Relaxed structures from a DFT study of these cases:
- Ru in place of one W atom 1.2 Å below the Si-terminated tetragonal WSi2(112) surface
- Ru in place of one W atom 3.1 Å below the Si-terminated tetragonal WSi2(112) surface
- Ru in place of one W atom 5.1 Å below the Si-terminated tetragonal WSi2(112) surface

They can include metastable forms, forms that only their symmetry keeps from distorting, and reference structures, such as a clean host or a free molecule. Many lattices were held, and may come from another functional. Learned potentials proposed many of the starting structures, and made any amorphous part.

A slab (1 Ru, 48 Si and 19 W atoms), relaxed in rev-vdW-DF2 with the first 20 atoms held:
68
Lattice="9.1245 0 0 -4.5622 9.0855 0 0 0 24" pbc="T T F"
Si 2.281 3.577 5.5
Si 6.843 3.577 5.5
Si -2.281 8.12 5.5
Si 2.281 8.12 5.5
Si 0 2.423 6.17
Si 4.562 2.423 6.17
Si 0 6.966 6.17
Si 4.562 6.966 6.17
W 2.281 1.302 6.821
W 6.843 1.302 6.821
W -2.281 5.844 6.821
W 2.281 5.844 6.821
Si 0 0.18 7.473
Si 4.562 0.18 7.473
Si 0 4.723 7.473
Si 4.562 4.723 7.473
Si 2.281 3.569 8.143
Si 6.843 3.569 8.143
Si -2.281 8.111 8.143
Si 2.281 8.111 8.143
W 0 2.437 8.814
W 4.563 2.436 8.815
W 0 6.982 8.816
W 4.563 6.982 8.815
Si 2.281 1.302 9.419
Si 6.843 1.304 9.419
Si -2.282 5.846 9.421
Si 2.281 5.845 9.412
Si 0.001 0.157 10.11
Si 4.564 0.157 10.109
Si 0 4.697 10.106
Si 4.564 4.697 10.107
W 2.282 3.572 10.765
W 6.844 3.574 10.765
W -2.281 8.115 10.773
W 2.282 8.108 10.777
Si 0 2.449 11.456
Si 4.564 2.449 11.456
Si -0.001 6.99 11.459
Si 4.565 6.99 11.458
Si 2.283 5.838 12.05
Si 2.282 1.295 12.101
Si 6.845 1.303 12.094
Si -2.278 5.839 12.11
W -0.003 0.162 12.732
W 4.566 0.161 12.732
W 0.004 4.706 12.744
W 4.561 4.704 12.745
Si 2.282 3.555 13.354
Si 6.845 3.561 13.356
Si -2.279 8.103 13.368
Si 2.281 8.123 13.376
Si 0.017 2.452 14.224
Si 4.548 2.452 14.222
Si -0.001 7.001 14.222
Si 4.564 6.999 14.216
Ru 2.282 5.84 14.505
W 6.845 1.286 14.649
W 2.283 1.263 14.663
W -2.279 5.799 14.687
Si -0.048 0.152 15.355
Si 4.598 0.154 15.354
Si 0.068 4.731 15.353
Si 4.491 4.731 15.355
Si 2.275 3.541 15.924
Si 6.829 3.48 15.873
Si -2.334 8.045 15.897
Si 2.245 7.96 15.972

A slab (1 Ru, 48 Si and 19 W atoms), relaxed in rev-vdW-DF2 with the first 20 atoms held:
68
Lattice="9.1245 0 0 -4.5622 9.0855 0 0 0 24" pbc="T T F"
Si 2.281 3.577 5.5
Si 6.843 3.577 5.5
Si -2.281 8.12 5.5
Si 2.281 8.12 5.5
Si 0 2.423 6.17
Si 4.562 2.423 6.17
Si 0 6.966 6.17
Si 4.562 6.966 6.17
W 2.281 1.302 6.821
W 6.843 1.302 6.821
W -2.281 5.844 6.821
W 2.281 5.844 6.821
Si 0 0.18 7.473
Si 4.562 0.18 7.473
Si 0 4.723 7.473
Si 4.562 4.723 7.473
Si 2.281 3.569 8.143
Si 6.843 3.569 8.143
Si -2.281 8.111 8.143
Si 2.281 8.111 8.143
W 0 2.439 8.821
W 4.562 2.439 8.824
W 0 6.98 8.824
W 4.562 6.983 8.817
Si 2.281 1.304 9.42
Si 6.843 1.304 9.42
Si -2.281 5.846 9.417
Si 2.28 5.846 9.417
Si 0 0.157 10.114
Si 4.563 0.157 10.109
Si 0.001 4.702 10.088
Si 4.563 4.698 10.109
W 2.263 3.578 10.778
W 6.86 3.579 10.777
W -2.278 8.108 10.771
W 2.277 8.108 10.771
Si 0.002 2.447 11.466
Si 4.562 2.444 11.457
Si -0.001 6.99 11.46
Si 4.563 6.992 11.458
Si 2.277 1.293 12.104
Si 6.849 1.294 12.104
Si -2.286 5.841 12.086
Si 2.288 5.841 12.084
W 4.564 0.148 12.729
W 0 0.173 12.735
Ru 0.002 4.688 12.665
W 4.561 4.699 12.721
Si 2.294 3.542 13.359
Si 6.838 3.542 13.357
Si -2.27 8.097 13.36
Si 2.267 8.096 13.361
Si 4.555 2.468 14.244
Si 4.561 7.001 14.224
Si -0.006 2.421 14.329
Si -0.002 7.084 14.35
W -2.258 5.802 14.625
W 2.256 5.805 14.623
W 2.284 1.264 14.658
W 6.846 1.267 14.66
Si -0.026 4.707 15.229
Si 4.534 4.736 15.338
Si -0.007 0.143 15.36
Si 4.561 0.201 15.374
Si 2.112 3.497 15.9
Si 6.675 3.498 15.9
Si -2.337 8.021 15.903
Si 2.271 8.02 15.913

A slab (1 Ru, 48 Si and 19 W atoms), relaxed in rev-vdW-DF2 with the first 20 atoms held:
68
Lattice="9.1245 0 0 -4.5622 9.0855 0 0 0 24" pbc="T T F"
Si 2.281 3.577 5.5
Si 6.843 3.577 5.5
Si -2.281 8.12 5.5
Si 2.281 8.12 5.5
Si 0 2.423 6.17
Si 4.562 2.423 6.17
Si 0 6.966 6.17
Si 4.562 6.966 6.17
W 2.281 1.302 6.821
W 6.843 1.302 6.821
W -2.281 5.844 6.821
W 2.281 5.844 6.821
Si 0 0.18 7.473
Si 4.562 0.18 7.473
Si 0 4.723 7.473
Si 4.562 4.723 7.473
Si 2.281 3.569 8.143
Si 6.843 3.569 8.143
Si -2.281 8.111 8.143
Si 2.281 8.111 8.143
W -0.005 2.431 8.826
W 4.567 2.432 8.826
W 0.023 6.991 8.837
W 4.539 6.991 8.837
Si 2.28 1.304 9.414
Si 6.843 1.312 9.413
Si -2.282 5.846 9.42
Si 2.281 5.831 9.412
Si 0.013 0.158 10.102
Si 4.549 0.159 10.103
Si 0.003 4.7 10.112
Si 4.56 4.699 10.112
W 2.281 3.578 10.763
W 6.843 3.562 10.762
W -2.282 8.111 10.76
Ru 2.279 8.119 10.762
Si -0.002 2.442 11.465
Si 4.566 2.442 11.466
Si -0.013 6.983 11.476
Si 4.577 6.983 11.476
Si 2.281 1.289 12.095
Si 6.844 1.303 12.106
Si -2.28 5.831 12.109
Si 2.282 5.827 12.105
W -0.021 0.138 12.703
W 4.585 0.138 12.702
W 0.008 4.702 12.722
W 4.557 4.702 12.722
Si 2.282 3.547 13.36
Si 6.845 3.553 13.356
Si -2.278 8.091 13.356
Si 2.281 8.089 13.38
Si -0.001 2.472 14.271
Si 4.559 2.472 14.271
Si -0.003 7.006 14.274
Si 4.557 7.005 14.273
W 2.284 1.258 14.645
W 6.846 1.263 14.653
W -2.278 5.802 14.665
W 2.284 5.811 14.651
Si -0.02 0.171 15.329
Si 4.547 0.169 15.329
Si -0.007 4.713 15.352
Si 4.546 4.711 15.353
Si 2.194 3.48 15.894
Si 6.754 3.477 15.885
Si -2.413 8.029 15.896
Si 2.156 8.026 15.919
